Relaxed structures from a DFT study of these cases:
- the reaction Mo(CO)6 → Mo(CO)5* + CO at a full inhibitor layer of trimethoxy(propyl)silane (bound by Si(nPr)(OMe)3 + H* → SiC5H13O2* + CH4O; 2.8 per nm²), less one molecule per cell, on amorphous SiO2 with 4.1 OH per nm²
- Mo(CO)6 adsorbed on a full inhibitor layer of trimethoxy(propyl)silane (bound by Si(nPr)(OMe)3 + H* → SiC5H13O2* + CH4O; 2.8 per nm²), less one molecule per cell, on amorphous SiO2 with 4.1 OH per nm²
- the reaction [C5H13O2Si]* + Mo(CO)6 → [C5H13O2Si]Mo(CO)5* + CO at a full inhibitor layer of trimethoxy(propyl)silane (bound by Si(nPr)(OMe)3 + H* → SiC5H13O2* + CH4O; 2.8 per nm²), less one molecule per cell, on amorphous SiO2 with 4.1 OH per nm²
- Mo(CO)6 adsorbed on a full inhibitor layer of trimethoxy(propyl)silane (bound by Si(nPr)(OMe)3 + H* → SiC5H13O2* + CH4O; 2.8 per nm²) on amorphous SiO2 with 4.1 OH per nm²
- the reaction [C5H13O2Si]* + Mo(CO)6 → [C5H13O2Si]Mo(CO)5* + CO at a full inhibitor layer of trimethoxy(propyl)silane (bound by Si(nPr)(OMe)3 + H* → SiC5H13O2* + CH4O; 2.8 per nm²) on amorphous SiO2 with 4.1 OH per nm²
- the reaction Mo(CO)6 → Mo(CO)5* + CO at a full inhibitor layer of trimethoxy(propyl)silane (bound by Si(nPr)(OMe)3 + H* → SiC5H13O2* + CH4O; 2.8 per nm²) on amorphous SiO2 with 4.1 OH per nm²

They can include metastable forms and reference structures, such as a clean host or a free molecule. Learned potentials proposed many of the starting structures, and made any amorphous part.

A slab (C21H48MoO72Si32), relaxed in r2SCAN+rVV10 with the first 34 atoms held:
174
Lattice="12.0481 0 0 -0.1842 12.0409 0 0 0 32.5" pbc="T T F"
H 6.495 8.504 6
H 1.397 2.37 6.221
H 5.891 4.253 6.189
H 11.44 11.547 6.236
O 0.269 11.591 6.618
O 0.771 2.226 6.933
O 8.161 3.645 7.092
H 10.633 4.226 7.212
Si 6.606 3.958 7.436
Si 6.571 8.685 7.449
Si 0.771 0.764 7.654
O 7.192 10.182 7.744
H 2.94 4.14 7.884
Si 9.444 3.98 8.027
O 5.941 2.668 8.148
O 7.549 7.546 8.092
O 5.076 8.57 8.086
O 2.237 0.405 8.21
O 6.488 5.182 8.481
O 9.145 0.083 8.704
O 11.695 0.874 8.784
O 9.067 5.368 8.81
O 3.884 10.753 8.875
O 9.703 2.679 8.951
Si 7.654 6.183 8.968
Si 7.948 10.878 9.001
Si 3.326 0.06 9.347
Si 10.2 1.178 9.301
Si 4.285 9.267 9.312
O 8.806 9.659 9.647
O 2.968 8.441 9.835
O 6.863 11.426 10.101
O 5.329 9.28 10.562
O 2.308 11.819 10.685
Si 3.014 4.3 9.329
O 3.019 5.894 9.479
O 4.475 1.161 9.663
Si 5.364 2.514 9.661
O 4.376 3.738 9.993
O 1.789 3.599 10.129
O 7.315 6.462 10.522
Si 2.845 7.027 10.587
O 6.567 2.639 10.755
O 10.35 1.09 10.903
Si 9.202 9.487 11.218
O 1.402 6.777 11.299
O 10.677 10.037 11.499
O 11.758 3.257 11.593
O 4.125 7.049 11.599
Si 1.331 3.316 11.658
O 9.025 7.97 11.722
Si 7.11 11.486 11.718
O 9.076 3.166 11.843
Si 10.493 2.32 11.945
Si 4.977 8.409 11.923
O 7.96 0.871 12.028
Si 7.603 2.436 11.981
Si 7.675 7.102 11.958
Si 1.991 0.296 12.122
O 8.169 10.352 12.098
O 2 1.928 12.186
O 0.298 11.857 12.349
O 6.413 7.975 12.518
O 1.779 4.567 12.62
Si 1.219 6.097 12.773
Si 11.402 10.64 12.814
O 5.897 11.33 12.779
O 4.016 9.284 12.876
O 7.988 5.983 13.057
O 2.722 11.621 13.246
O 0.254 9.396 13.333
O 10.736 1.805 13.443
O 7.044 2.828 13.443
O 11.796 6.002 13.46
H 9.28 3.891 13.581
O 1.965 7.204 13.713
Si 3.36 10.306 13.947
O 10.338 11.27 13.876
Si 1.157 8.498 14.334
Si 5.92 11.393 14.429
Si 10.222 0.709 14.528
O 9.268 4.237 14.485
Si 8.606 5.717 14.527
H 0.857 2.829 14.613
O 8.68 1.102 14.81
H 2.034 1.505 14.849
Si 7.313 1.996 14.844
O 6.144 0.878 14.924
O 9.775 6.785 14.898
O 2.308 9.484 14.872
O 4.501 10.813 14.944
Si 11.356 6.468 14.98
O 7.078 10.481 15.07
C 1.642 2.438 15.265
H 2.457 3.159 15.313
O 0.117 7.836 15.38
H 5.171 7.703 15.47
H 9.76 9.222 15.485
O 7.485 5.758 15.696
O 11.023 0.827 15.906
O 7.166 2.941 16.128
H 7.199 3.905 16.051
H 2.356 5.179 16.148
O 11.724 5.355 16.087
H 7.358 6.625 16.133
C 5.415 7.976 16.501
C 9.896 9.425 16.547
O 1.13 2.235 16.577
H 10.118 3.612 16.593
H 4.77 4.898 16.629
O 6.806 8.323 16.601
Si 7.225 9.93 16.627
O 0.945 11.588 16.585
H 10.764 10.074 16.671
H 4.771 8.802 16.81
Si 0.251 0.898 16.916
H 2.577 10.433 17.029
H 10.071 8.488 17.078
O 8.759 10.084 17.095
C 2.708 5.36 17.169
H 2.861 6.444 17.24
H 5.231 7.122 17.152
H 3.012 0.13 17.284
H 3.874 3.545 17.319
H 5.229 11.169 17.285
H 7.586 0.651 17.419
C 4.027 4.625 17.382
C 2.109 11.35 17.381
C 9.771 3.818 17.601
H 8.918 4.497 17.573
Si -0.082 5.431 17.719
H 0.658 8.58 17.655
C 6.175 10.924 17.78
H 5.308 1.46 18.043
H 9.47 2.891 18.086
C 7.039 0.184 18.245
H 1.625 3.822 18.222
C 1.63 4.914 18.172
O 11.589 6.933 18.216
O 10.83 4.415 18.386
H 4.447 4.837 18.368
H 1.847 11.233 18.437
C 0.438 7.988 18.545
C 11.888 0.966 18.708
H 5.913 10.315 18.651
C 6.039 1.183 18.808
H 11.51 10.849 18.803
H 11.28 1.845 18.942
H 1.369 7.602 18.968
H 10.009 11.703 19.027
H 7.609 11.979 18.997
H 6.531 2.099 19.139
H 0.799 1.156 19.208
H 1.875 5.269 19.179
H -0.043 8.619 19.29
C 11.072 11.731 19.284
H 5.501 0.76 19.66
C 8.387 9.117 19.845
O 9.404 8.631 19.87
O 7.607 5.941 20.049
C 8.609 5.427 20.267
C 9.354 2.702 20.672
Mo 10.364 4.471 20.696
O 8.751 1.732 20.796
C 11.265 11.618 20.791
H 0.28 11.588 21.042
C 0.062 3.493 21.125
C 11.294 6.247 21.088
H 10.802 10.714 21.191
H 11.016 0.432 21.312
O 1.034 2.955 21.407
O 11.785 7.212 21.464
C 9.917 4.495 22.599
O 9.651 4.509 23.72

A slab (C20H48MoO71Si32), relaxed in r2SCAN+rVV10 with the first 34 atoms held:
172
Lattice="12.0481 0 0 -0.1842 12.0409 0 0 0 32.5" pbc="T T F"
H 6.495 8.504 6
H 1.397 2.37 6.221
H 5.891 4.253 6.189
H 11.44 11.547 6.236
O 0.269 11.591 6.618
O 0.771 2.226 6.933
O 8.161 3.645 7.092
H 10.633 4.226 7.212
Si 6.606 3.958 7.436
Si 6.571 8.685 7.449
Si 0.771 0.764 7.654
O 7.192 10.182 7.744
H 2.94 4.14 7.884
Si 9.444 3.98 8.027
O 5.941 2.668 8.148
O 7.549 7.546 8.092
O 5.076 8.57 8.086
O 2.237 0.405 8.21
O 6.488 5.182 8.481
O 9.145 0.083 8.704
O 11.695 0.874 8.784
O 9.067 5.368 8.81
O 3.884 10.753 8.875
O 9.703 2.679 8.951
Si 7.654 6.183 8.968
Si 7.948 10.878 9.001
Si 3.326 0.06 9.347
Si 10.2 1.178 9.301
Si 4.285 9.267 9.312
O 8.806 9.659 9.647
O 2.968 8.441 9.835
O 6.863 11.426 10.101
O 5.329 9.28 10.562
O 2.308 11.819 10.685
Si 3.018 4.302 9.329
O 3.025 5.896 9.479
O 4.475 1.161 9.664
Si 5.365 2.513 9.662
O 4.379 3.739 9.993
O 1.793 3.603 10.132
O 7.31 6.463 10.52
Si 2.847 7.027 10.588
O 6.564 2.637 10.76
O 10.348 1.089 10.902
Si 9.2 9.482 11.217
O 1.404 6.775 11.298
O 10.676 10.03 11.495
O 11.755 3.261 11.579
O 4.123 7.052 11.603
Si 1.328 3.318 11.658
O 9.021 7.965 11.723
Si 7.111 11.484 11.72
O 9.075 3.166 11.838
Si 10.493 2.323 11.938
Si 4.976 8.413 11.924
O 7.959 0.869 12.029
Si 7.604 2.434 11.984
Si 7.67 7.097 11.958
Si 1.984 0.299 12.118
O 8.17 10.349 12.099
O 1.995 1.93 12.19
O 0.289 11.862 12.331
O 6.412 7.975 12.52
O 1.77 4.567 12.627
Si 1.213 6.099 12.772
Si 11.404 10.64 12.804
O 5.904 11.323 12.79
O 4.018 9.289 12.881
O 7.975 5.97 13.051
O 2.706 11.617 13.242
O 0.267 9.402 13.318
O 10.744 1.812 13.434
O 11.785 6.012 13.446
O 7.055 2.823 13.452
H 9.3 3.882 13.581
O 1.959 7.203 13.715
Si 3.351 10.31 13.948
O 10.348 11.272 13.873
Si 1.152 8.5 14.33
Si 5.915 11.389 14.441
Si 10.24 0.714 14.52
O 9.28 4.232 14.483
Si 8.598 5.701 14.521
H 1.046 2.809 14.695
O 8.695 1.089 14.81
O 6.159 0.874 14.93
H 1.996 1.31 14.896
Si 7.331 1.987 14.851
O 9.755 6.787 14.88
O 2.303 9.485 14.875
O 4.482 10.837 14.945
Si 11.337 6.476 14.963
H 5.146 7.876 15.089
O 7.044 10.456 15.105
C 1.757 2.283 15.337
H 2.68 2.86 15.401
O 0.097 7.844 15.365
H 9.659 9.256 15.474
O 7.482 5.717 15.692
O 11.056 0.847 15.885
O 7.195 2.925 16.141
H 7.226 3.891 16.065
H 2.3 4.954 16.067
O 11.7 5.36 16.07
H 7.297 6.593 16.099
C 5.301 7.899 16.171
H 4.725 4.718 16.505
O 6.669 8.209 16.474
C 9.805 9.39 16.547
O 1.212 2.134 16.645
H 5.08 6.915 16.581
H 4.619 8.628 16.615
Si 7.12 9.801 16.628
H 10.053 3.636 16.677
H 10.613 10.106 16.703
O 0.856 11.496 16.69
Si 0.233 0.863 16.959
C 2.68 5.261 17.046
H 2.828 6.346 16.979
H 10.076 8.439 17.001
H 2.457 10.303 17.14
O 8.628 9.888 17.173
C 4.007 4.561 17.315
H 5.064 10.887 17.339
H 7.385 0.493 17.398
H 3.855 3.484 17.414
C 1.991 11.214 17.511
H 2.724 12.026 17.466
H 8.912 4.613 17.642
C 9.738 3.901 17.684
Si -0.079 5.473 17.695
H 0.443 8.774 17.662
H 5.06 1.241 17.825
C 6.041 10.728 17.806
C 1.634 4.941 18.125
C 6.815 0.051 18.222
H 9.415 3.009 18.216
H 4.46 4.911 18.246
O 11.594 6.986 18.15
H 1.598 3.857 18.269
O 10.84 4.487 18.416
H 9.697 11.872 18.357
C 0.396 8.07 18.494
H 1.694 11.065 18.554
C 5.738 1.035 18.657
C 11.685 0.982 18.695
H 1.405 7.728 18.742
H 5.854 10.113 18.693
H 11.211 1.956 18.855
H 11.042 10.923 18.927
H 6.168 1.984 18.977
H 7.353 11.935 19.027
H 1.936 5.373 19.085
C 10.536 11.886 19.06
H 0.503 0.975 19.367
H -0.023 8.572 19.368
H 5.15 0.632 19.486
O 8.727 7.463 19.91
C 9.323 6.52 20.169
C 10.006 11.983 20.484
H 9.639 0.873 20.633
C 8.74 3.697 20.704
Mo 10.416 4.869 20.713
H 9.331 11.154 20.708
O 7.792 3.064 20.829
C -0.011 6.049 21.043
H 10.82 11.965 21.211
C 11.572 3.298 21.317
O 0.877 6.708 21.356
O 0.194 2.47 21.74
C 9.98 5.205 22.589
O 9.716 5.41 23.692
